Relaxed point defects in Sr2CuO4 (I4/mmm)

Each is one defect in a periodic cell, named by the atoms that it adds and removes. Nearby atoms may have rearranged, and its site needn't be the most stable one. Unless it was free, the lattice is the bulk crystal's, which may come from another functional.

One O vacancy (Cu9O35Sr18, net moment 0.9 μB), relaxed in r2SCAN:
62
Lattice="-5.7743 -5.7743 -6.1246 -5.7743 5.7743 -6.1246 5.7743 5.7743 -6.1246" pbc="T T T"
O -3.852 3.854 -14.172
O -3.83 7.699 -14.152
Sr -9.535 1.925 -14.035
Sr -5.774 1.925 -13.974
Sr -2.014 1.925 -14.035
Sr -1.923 5.755 -13.963
Cu -7.695 0.005 -12.249
Cu -3.853 0.005 -12.249
O -9.699 0.124 -12.249
O -1.85 0.124 -12.249
O -7.66 1.925 -12.249
O -3.888 1.925 -12.249
O -1.85 3.726 -12.249
Cu -7.695 3.845 -12.249
Cu -3.853 3.845 -12.249
O -5.774 3.872 -12.249
O -3.824 5.759 -12.249
Cu -3.839 7.699 -12.249
O -1.915 7.699 -12.249
Sr -9.535 1.925 -10.463
Sr -5.774 1.925 -10.524
Sr -2.014 1.925 -10.463
Sr -1.923 5.755 -10.535
O 0 0.146 -10.372
O 0 3.703 -10.372
O -7.697 -0.004 -10.327
O -3.852 -0.004 -10.327
O -3.852 3.854 -10.327
O -3.83 7.699 -10.347
O 0 7.699 -10.333
O -5.774 -2.071 -8.002
O -1.923 -1.921 -8.047
O -5.774 1.925 -8.04
O -1.944 1.925 -8.027
O -1.923 5.77 -8.047
O 1.923 5.77 -8.047
Sr -3.851 -0.019 -7.839
Sr 0 0.013 -7.847
Sr 0 3.836 -7.847
Sr -3.851 3.869 -7.839
Sr 3.851 3.869 -7.839
Cu -5.774 -5.77 -6.125
O -3.925 -2.049 -6.125
Cu -5.774 -1.929 -6.125
O -5.774 0.024 -6.125
O -1.95 -0.016 -6.125
Cu -5.774 1.925 -6.125
O -3.859 1.925 -6.125
Cu -1.936 1.925 -6.125
O 0 1.925 -6.125
O -5.774 3.825 -6.125
O -1.95 3.865 -6.125
O 1.95 3.865 -6.125
O 0 5.752 -6.125
Sr -3.851 -0.019 -4.411
Sr 0 0.013 -4.402
Sr 0 3.836 -4.402
Sr -3.851 3.869 -4.411
Sr 3.851 3.869 -4.411
O -1.923 -1.921 -4.202
O -1.944 1.925 -4.222
O 0 0.146 -1.877
